Relaxed point defects in Sn3GeO8 (Immm)

Each is one defect in a periodic cell, named by the atoms that it adds and removes. Nearby atoms may have rearranged, and its site needn't be the most stable one. Unless it was free, the lattice is the bulk crystal's, which may come from another functional.

Ge in place of one O atom (Ge9O63Sn24, charge +5, atomic moments summing to 0.7 μB), loosely relaxed in r2SCAN:
96
Lattice="6.2385 6.609 -6.627 6.2385 6.609 6.627 6.2385 -6.609 -6.627" pbc="T T T"
Sn 10.852 -0.052 -9.927
O 12.168 1.546 -9.92
O 13.949 3.012 -8.709
O 10.937 3.457 -8.624
O 7.872 0.071 -7.872
O 10.808 -0.064 -7.836
Sn 7.74 2.997 -6.827
Sn 7.753 -3.286 -6.602
O 6.216 -2.017 -6.57
O 9.322 -1.966 -6.603
Ge 9.337 -0.055 -6.616
O 9.393 1.926 -6.623
O 12.472 1.968 -6.633
Sn 10.941 3.266 -6.566
Sn 14.04 3.255 -6.581
O 12.485 4.578 -6.622
O 15.568 4.632 -6.643
Sn 12.529 6.585 -6.619
O 6.224 -4.621 -6.545
Sn 12.438 -0.022 -6.54
O 6.394 4.587 -6.512
O 9.184 4.634 -6.428
O 10.714 6.558 -5.477
O 7.873 0.024 -5.397
O 14.146 6.62 -5.388
O 17.009 6.552 -5.396
O 10.779 -0.024 -5.35
Ge 8.286 5.043 -4.925
O 7.489 6.591 -4.943
O 7.697 3.384 -4.566
O 7.681 -3.37 -4.508
O 4.72 -3.158 -4.537
O 10.975 3.3 -4.496
O 13.923 3.259 -4.539
O 4.839 3.401 -4.495
Sn 4.636 -0.09 -3.413
O 6.224 1.249 -3.397
O 9.261 5.245 -3.438
O 12.461 5.259 -3.357
O 9.485 7.978 -3.445
O 12.435 7.951 -3.359
Ge 6.142 -3.177 -3.304
Sn 9.419 -3.224 -3.314
O 6.262 -1.34 -3.287
O 9.357 -1.288 -3.29
Sn 7.823 -0.032 -3.337
Sn 10.932 -0.015 -3.309
O 3.152 1.302 -3.251
O 9.349 1.275 -3.318
O 12.471 1.353 -3.265
Ge 12.495 3.305 -3.301
Sn 15.56 3.309 -3.289
O 15.521 5.286 -3.29
Sn 10.918 6.579 -3.35
Sn 14.018 6.638 -3.324
O 15.585 7.909 -3.306
Sn 15.57 9.899 -3.319
O 3.053 -1.303 -3.235
Ge 6.148 3.026 -3.218
Sn 9.439 3.193 -3.056
Sn 7.694 7.459 -2.944
O 7.611 3.31 -2.101
O 13.901 9.886 -2.125
O 4.773 3.328 -2.039
O 11.096 3.336 -1.989
O 13.916 3.296 -2.037
O 11.06 9.959 -2.047
O 4.695 -0.005 -1.355
O 7.898 -0.007 -1.27
O 10.791 -0.043 -1.257
O 10.751 6.548 -1.3
O 7.864 6.559 -1.224
O 1.709 0.05 -1.105
Ge 3.312 0.273 -0.282
O 9.351 1.954 -0.072
O 9.316 4.623 -0.067
Sn 12.441 6.554 -0.055
Ge 9.329 -0.014 -0.013
Sn 12.389 0.012 -0.022
O 3.136 2.036 0.02
O 6.19 1.985 -0.012
Sn 7.772 3.264 0.041
Sn 4.701 3.387 0.032
O 6.273 4.61 -0.006
Ge 9.35 6.58 0.014
O 9.385 8.552 0.006
Sn 10.915 9.969 0.022
Sn 10.901 3.303 0.065
O 12.358 8.551 0.073
O 10.794 6.541 1.205
O 7.912 6.616 1.25
O 7.68 3.299 2.069
O 4.799 3.382 2.067
Ge 6.226 3.315 3.277
O 6.267 5.284 3.349
Sn 7.795 6.646 3.308

Sn in place of one O atom (Ge8O63Sn25, charge +2), loosely relaxed in r2SCAN:
96
Lattice="6.2385 6.609 -6.627 6.2385 6.609 6.627 6.2385 -6.609 -6.627" pbc="T T T"
Sn 12.479 2.161 -10.779
Sn 10.878 -0.16 -9.941
O 9.379 1.264 -9.945
Ge 12.477 3.805 -8.954
O 10.696 3.441 -8.493
O 14.259 3.448 -8.493
O 7.909 -0.022 -7.878
O 10.833 0.042 -7.902
O 12.476 4.527 -6.997
Sn 7.862 -3.26 -6.703
O 9.415 -1.94 -6.697
O 12.478 2.035 -6.713
Ge 9.353 -0.008 -6.632
O 9.313 1.917 -6.551
O 6.239 1.972 -6.623
Sn 7.78 3.281 -6.624
O 6.239 4.585 -6.594
Ge 9.365 6.599 -6.634
Ge 15.59 6.598 -6.634
Sn 10.841 3.259 -6.492
Sn 14.114 3.261 -6.492
O 9.311 4.651 -6.48
O 15.645 4.651 -6.479
O 6.24 -4.604 -6.368
O 7.891 -0.061 -5.387
O 10.824 0.021 -5.41
O 7.892 6.648 -5.39
O 10.85 6.56 -5.398
O 14.105 6.557 -5.398
O 17.064 6.647 -5.389
O 4.564 -3.369 -4.687
O 7.916 -3.369 -4.688
O 4.783 3.27 -4.552
O 7.694 3.273 -4.552
O 11.052 3.316 -4.517
O 13.903 3.319 -4.516
O 9.366 -1.306 -3.378
Sn 7.841 0.048 -3.336
Sn 10.927 -0.034 -3.34
Sn 4.637 0.051 -3.337
O 6.24 1.347 -3.317
O 9.401 1.298 -3.335
O 12.479 1.323 -3.317
Ge 6.239 3.242 -3.32
Sn 3.135 3.271 -3.303
Sn 9.344 3.271 -3.304
Ge 12.477 3.289 -3.278
O 6.238 5.18 -3.315
O 12.477 5.246 -3.281
O 9.415 5.253 -3.317
O 15.54 5.253 -3.315
Sn 7.838 6.448 -3.314
Sn 10.93 6.613 -3.319
Sn 14.024 6.611 -3.32
O 9.336 7.873 -3.315
O 12.478 7.947 -3.301
Sn 9.434 9.9 -3.324
Ge 12.477 9.896 -3.312
Sn 15.522 9.899 -3.326
O 6.238 -1.214 -3.193
O 11.033 3.241 -2.072
O 13.922 3.243 -2.072
O 4.786 3.288 -2.074
O 7.693 3.291 -2.074
O 11.049 9.906 -2.062
O 13.906 9.907 -2.063
O 1.659 -0.014 -1.26
O 4.553 -0.038 -1.265
O 7.925 -0.04 -1.264
O 10.818 -0.012 -1.26
O 7.882 6.649 -1.275
O 10.807 6.587 -1.251
O 3.146 1.941 -0.079
O 9.331 1.94 -0.077
Sn 10.855 3.347 -0.076
O 9.304 4.667 -0.07
Sn 6.239 -0.014 -0.049
O 6.24 1.975 -0.041
Sn 4.702 3.285 -0.011
Sn 7.776 3.286 -0.011
O 6.239 4.606 -0.018
O 12.477 4.568 -0.009
Sn 6.239 6.61 -0.011
Ge 9.363 6.601 -0.006
Sn 12.477 6.583 -0.015
Sn 10.936 9.89 0.003
O 9.401 8.526 0.075
O 7.893 6.628 1.217
O 10.825 6.55 1.239
O 4.817 3.267 2.053
O 7.66 3.269 2.054
O 6.239 5.241 3.298
O 9.353 5.303 3.25
Sn 7.791 6.573 3.286
O 9.315 7.907 3.291
Sn 6.238 6.561 6.561

Sn in place of one O atom (Ge8O63Sn25, charge +4), loosely relaxed in r2SCAN:
96
Lattice="6.2385 6.609 -6.627 6.2385 6.609 6.627 6.2385 -6.609 -6.627" pbc="T T T"
Sn 10.941 -0.008 -9.93
O 9.372 1.284 -9.929
O 12.496 1.412 -9.932
O 11.029 3.35 -8.735
O 13.964 3.392 -8.717
O 7.908 -0.046 -7.895
O 10.852 -0.038 -7.852
O 12.646 1.921 -6.895
Sn 7.793 -3.288 -6.659
Ge 9.349 -0.037 -6.66
O 9.37 1.938 -6.684
Sn 7.798 3.227 -6.744
Sn 10.938 3.237 -6.675
O 6.282 -4.646 -6.599
O 9.382 -1.997 -6.604
O 6.253 4.588 -6.615
O 12.431 4.593 -6.611
O 9.35 4.653 -6.588
O 15.659 4.656 -6.604
Sn 12.514 6.596 -6.62
Sn 14.057 3.476 -6.493
O 7.905 0 -5.417
O 10.782 0.045 -5.37
O 10.783 6.623 -5.418
O 14.151 6.553 -5.388
O 17.062 6.635 -5.394
O 4.756 -3.308 -4.609
O 7.684 -3.255 -4.582
O 4.748 3.211 -4.607
O 11.062 3.196 -4.598
O 7.719 3.497 -4.624
O 13.93 3.244 -4.53
Sn 7.755 5.695 -4.535
Sn 9.438 -3.21 -3.483
Ge 6.167 -3.165 -3.441
O 6.23 -1.302 -3.377
O 9.37 -1.261 -3.352
Sn 4.67 0.035 -3.374
O 6.258 1.353 -3.395
O 9.34 5.273 -3.375
O 12.444 5.252 -3.36
O 3.138 -1.311 -3.31
Sn 7.805 0.013 -3.339
Sn 10.926 0.026 -3.327
O 9.349 1.298 -3.345
Ge 6.194 3.244 -3.301
Sn 3.124 3.301 -3.307
Sn 9.403 3.259 -3.292
Ge 12.478 3.306 -3.301
O 6.2 5.188 -3.331
O 15.616 5.293 -3.337
Sn 10.867 6.612 -3.318
Sn 14.042 6.584 -3.323
O 12.457 7.923 -3.318
O 9.272 7.957 -3.34
O 3.1 1.294 -3.241
O 12.502 1.326 -3.247
O 4.772 3.257 -2.082
O 7.693 3.253 -2.116
O 11.036 3.292 -2.074
O 13.93 3.329 -2.074
O 11.022 9.921 -2.125
O 13.932 9.919 -2.123
Sn 7.777 7.994 -2.009
O 7.908 -0.072 -1.259
O 4.674 -0.022 -1.32
O 10.761 -0.013 -1.285
O 10.758 6.555 -1.252
O 1.684 -0.046 -1.169
O 7.902 6.276 -1.15
O 9.21 8.541 -0.267
Ge 3.27 0.004 -0.193
Sn 12.382 -0.01 -0.121
O 6.241 1.959 -0.054
Sn 10.917 9.861 -0.06
Ge 9.348 0.009 0.004
O 3.089 1.901 0.014
O 9.356 1.922 -0.043
Sn 4.68 3.24 -0.046
Sn 7.792 3.248 -0.038
Sn 10.933 3.239 -0.026
O 6.229 4.525 0.007
O 12.451 4.58 0.003
Sn 12.48 6.57 -0.046
O 12.471 8.575 -0.046
O 9.374 4.556 0.063
Ge 9.379 6.423 0.077
Sn 6.2 6.483 0.148
O 10.808 6.653 1.218
O 7.92 6.605 1.286
O 4.835 3.261 2
O 7.69 3.259 2.034
Ge 6.254 3.271 3.27
Sn 9.349 3.284 3.263
O 6.233 5.258 3.283
Sn 7.81 6.577 3.342

Sn in place of one O atom (Ge8O63Sn25, charge +6), loosely relaxed in r2SCAN:
96
Lattice="6.2385 6.609 -6.627 6.2385 6.609 6.627 6.2385 -6.609 -6.627" pbc="T T T"
O 12.201 1.624 -10.053
Sn 10.873 0.042 -10.031
Sn 9.364 -3.28 -9.912
O 13.975 3.024 -8.708
O 10.946 3.457 -8.655
O 10.888 -0.057 -7.944
O 7.904 0.095 -7.916
Sn 7.822 2.969 -6.817
O 9.372 -1.96 -6.678
Ge 9.378 -0.058 -6.708
O 9.473 1.908 -6.677
O 12.506 1.958 -6.707
Sn 7.792 -3.253 -6.612
Sn 10.972 3.295 -6.593
Sn 14.056 3.269 -6.554
O 12.517 4.586 -6.634
O 15.588 4.636 -6.63
O 6.258 -4.605 -6.484
O 6.456 4.735 -6.406
O 9.179 4.662 -6.416
O 7.905 0.025 -5.457
O 10.772 6.571 -5.476
O 17.041 6.59 -5.476
O 10.789 -0.035 -5.42
O 14.149 6.614 -5.402
Sn 7.867 5.131 -4.869
O 4.701 -3.071 -4.569
O 7.697 3.178 -4.58
O 7.683 -3.252 -4.536
O 13.942 3.25 -4.52
O 11.042 3.255 -4.525
O 4.878 3.397 -4.508
O 9.323 7.906 -3.587
O 9.289 5.245 -3.468
O 6.598 5.844 -3.544
Ge 6.132 -3.138 -3.367
Sn 4.644 -0.087 -3.405
Sn 7.833 -0.033 -3.384
Sn 10.924 -0.029 -3.402
O 6.224 1.214 -3.38
O 9.366 1.265 -3.376
O 15.597 5.324 -3.351
Sn 10.88 6.574 -3.358
Sn 14.017 6.634 -3.351
O 12.419 7.948 -3.357
O 15.573 7.943 -3.37
O 6.272 -1.328 -3.267
O 9.361 -1.306 -3.349
Ge 12.511 3.324 -3.288
O 12.463 5.266 -3.348
O 3.048 -1.28 -3.193
O 3.163 1.313 -3.231
O 12.467 1.334 -3.176
Ge 6.195 2.982 -3.224
Sn 9.458 3.203 -3.149
Sn 7.625 7.556 -2.68
O 4.818 3.331 -2.06
O 7.655 3.29 -2.115
O 13.898 9.906 -2.111
O 11.088 3.32 -2.007
O 13.945 3.312 -2.04
O 11.042 9.944 -2.045
O 10.679 -0.055 -1.362
O 4.711 -0.026 -1.357
O 7.909 -0.01 -1.298
O 10.754 6.595 -1.298
O 7.922 6.496 -1.121
O 1.71 0.069 -1.044
Sn 12.283 0.1 -0.281
Ge 3.357 0.22 -0.263
O 9.372 1.959 -0.064
Sn 12.464 6.578 -0.082
Sn 6.309 -0.017 -0.026
Ge 9.302 0 -0.032
O 3.142 2.007 0.031
O 6.223 1.984 -0.034
Sn 7.797 3.273 0.018
Sn 10.906 3.338 0.041
Sn 4.721 3.352 0.008
O 6.279 4.596 -0.002
O 9.333 4.64 -0.025
O 12.472 4.607 -0.014
O 9.385 8.548 0.024
O 12.387 8.593 0.021
Sn 10.908 9.948 0.032
Sn 6.226 6.568 0.093
Ge 9.385 6.575 0.063
O 10.839 6.564 1.214
O 7.92 6.627 1.29
O 7.67 3.314 2.065
O 4.806 3.357 2.055
Ge 6.226 3.296 3.279
Sn 9.323 3.325 3.292
Sn 3.179 3.354 3.264
Sn 7.801 6.663 3.313
O 6.262 5.287 3.392

Sn in place of one O atom (Ge8O63Sn25, charge +3, atomic moments summing to 0.8 μB), loosely relaxed in r2SCAN:
96
Lattice="6.2385 6.609 -6.627 6.2385 6.609 6.627 6.2385 -6.609 -6.627" pbc="T T T"
Sn 12.477 2.116 -10.85
O 9.378 1.264 -9.961
Sn 10.849 -0.173 -9.925
Ge 12.477 3.91 -8.878
O 10.785 3.32 -8.536
O 14.169 3.322 -8.536
O 7.911 -0.016 -7.877
O 10.834 0.046 -7.897
O 12.476 4.534 -7.019
Sn 7.86 -3.251 -6.705
O 9.411 -1.941 -6.688
O 12.478 2.031 -6.679
Ge 9.35 -0.011 -6.629
O 9.311 1.915 -6.556
O 6.239 1.974 -6.613
Sn 7.78 3.28 -6.628
O 6.239 4.581 -6.613
Sn 10.837 3.236 -6.481
Sn 14.118 3.237 -6.481
O 9.33 4.641 -6.536
O 15.625 4.641 -6.536
O 6.239 -4.608 -6.376
O 7.891 -0.062 -5.386
O 10.816 0.013 -5.404
O 7.877 6.644 -5.373
O 10.847 6.551 -5.4
O 14.109 6.551 -5.401
O 17.077 6.644 -5.373
O 4.615 -3.333 -4.662
O 7.864 -3.335 -4.663
O 4.782 3.3 -4.552
O 7.695 3.301 -4.552
O 11.053 3.321 -4.514
O 13.901 3.322 -4.514
O 9.347 -1.314 -3.339
Sn 10.926 -0.043 -3.335
Sn 4.635 0.071 -3.343
Sn 7.842 0.07 -3.342
O 9.407 1.298 -3.339
O 12.478 1.314 -3.314
O 6.239 1.355 -3.326
Sn 3.13 3.269 -3.3
Ge 6.239 3.257 -3.324
Sn 9.348 3.269 -3.3
Ge 12.478 3.283 -3.274
O 6.239 5.229 -3.306
O 9.437 5.248 -3.313
O 12.478 5.244 -3.277
O 15.518 5.248 -3.312
Sn 7.869 6.436 -3.299
Sn 10.941 6.615 -3.318
Sn 14.014 6.615 -3.318
O 9.338 7.873 -3.333
O 12.478 7.953 -3.315
Ge 12.478 9.897 -3.313
O 6.238 -1.222 -3.237
O 11.034 3.232 -2.07
O 13.922 3.233 -2.07
O 4.788 3.304 -2.079
O 7.69 3.304 -2.079
O 11.04 9.894 -2.066
O 13.916 9.894 -2.066
O 1.668 -0.008 -1.251
O 4.567 -0.034 -1.27
O 7.911 -0.034 -1.27
O 10.809 -0.007 -1.252
O 10.805 6.593 -1.25
O 7.881 6.657 -1.27
Sn 10.857 3.358 -0.078
O 9.306 4.668 -0.064
Ge 3.131 -0.007 -0.008
Sn 6.239 0.01 -0.036
Ge 9.347 -0.007 -0.008
O 3.142 1.947 -0.05
O 9.336 1.947 -0.049
O 6.239 1.989 -0.04
Sn 4.703 3.293 -0.012
Sn 7.775 3.293 -0.012
O 6.239 4.611 -0.022
O 12.478 4.572 -0.019
Sn 6.239 6.606 0.002
Ge 9.366 6.598 -0.002
Sn 12.478 6.587 -0.018
Sn 10.936 9.889 -0.001
O 9.405 8.524 0.071
O 10.826 6.548 1.241
O 7.901 6.621 1.223
O 4.815 3.28 2.05
O 7.663 3.282 2.05
Sn 3.193 3.286 3.289
Sn 9.285 3.286 3.288
O 6.239 5.236 3.318
O 9.37 5.295 3.289
Sn 7.791 6.566 3.291
O 9.309 7.908 3.288
Sn 6.239 6.553 6.551

Sn in place of one O atom (Ge8O63Sn25, charge +5, atomic moments summing to 0.8 μB), loosely relaxed in r2SCAN:
96
Lattice="6.2385 6.609 -6.627 6.2385 6.609 6.627 6.2385 -6.609 -6.627" pbc="T T T"
O 12.237 1.583 -10.112
Sn 10.882 0.011 -10.011
Sn 9.366 -3.287 -9.923
O 13.962 3.01 -8.717
O 10.97 3.417 -8.681
O 10.871 -0.041 -7.917
O 7.905 0.065 -7.913
Sn 7.812 3.046 -6.795
O 9.374 -1.968 -6.671
Ge 9.37 -0.047 -6.696
O 9.439 1.918 -6.666
O 12.501 1.952 -6.707
O 12.514 4.582 -6.66
O 15.585 4.634 -6.654
Sn 7.794 -3.263 -6.626
Sn 10.96 3.295 -6.613
Sn 14.052 3.27 -6.562
Sn 12.537 6.589 -6.644
O 6.256 -4.604 -6.519
O 9.225 4.647 -6.468
O 6.403 4.675 -6.487
O 10.786 6.569 -5.459
O 17.05 6.566 -5.463
O 7.906 0.011 -5.443
O 10.779 -0.035 -5.401
O 14.15 6.603 -5.4
Sn 7.857 5.333 -4.871
O 4.714 -3.098 -4.585
O 7.697 3.325 -4.583
O 7.687 -3.239 -4.548
O 11.041 3.274 -4.543
O 13.941 3.262 -4.532
O 4.861 3.401 -4.52
O 9.333 7.916 -3.541
Ge 6.142 -3.151 -3.386
Sn 4.66 -0.058 -3.383
Sn 7.83 -0.012 -3.369
Sn 10.919 -0.015 -3.382
O 6.238 1.265 -3.389
O 9.362 1.289 -3.384
O 9.289 5.269 -3.43
O 6.513 5.694 -3.38
O 12.425 7.944 -3.352
O 15.586 7.931 -3.367
O 6.274 -1.323 -3.266
O 9.357 -1.298 -3.32
O 3.163 1.314 -3.256
Ge 12.504 3.319 -3.3
O 12.466 5.264 -3.341
O 15.588 5.315 -3.341
Sn 10.883 6.574 -3.346
Sn 14.021 6.631 -3.347
O 3.074 -1.286 -3.222
O 12.469 1.337 -3.221
Ge 6.214 3.063 -3.245
Sn 9.438 3.239 -3.194
Sn 7.625 7.523 -2.669
O 4.82 3.34 -2.067
O 7.672 3.268 -2.104
O 13.943 3.3 -2.053
O 11.038 9.932 -2.056
O 13.908 9.891 -2.117
O 11.071 3.314 -2.03
O 4.684 -0.018 -1.335
O 7.91 0.003 -1.288
O 10.708 -0.025 -1.34
O 10.761 6.596 -1.281
O 1.698 0.055 -1.131
O 7.925 6.493 -1.093
Sn 12.323 0.076 -0.238
Ge 3.31 0.162 -0.225
Sn 12.472 6.582 -0.071
Ge 9.313 -0.003 -0.024
O 3.131 1.981 0.025
O 6.227 1.98 -0.029
O 9.374 1.953 -0.036
Sn 4.715 3.33 -0.001
Sn 7.799 3.271 0.008
Sn 10.908 3.33 0.019
O 6.271 4.589 0.004
O 9.339 4.638 -0.011
O 12.474 4.605 -0.025
O 9.384 8.55 0.022
O 12.41 8.592 0.03
Sn 10.918 9.948 0.022
Sn 6.218 6.561 0.116
Ge 9.393 6.575 0.082
O 10.847 6.566 1.228
O 7.92 6.626 1.302
O 4.802 3.346 2.049
O 7.673 3.305 2.059
Ge 6.228 3.296 3.279
Sn 9.332 3.319 3.282
Sn 3.174 3.357 3.26
Sn 7.808 6.65 3.325
O 6.255 5.283 3.371
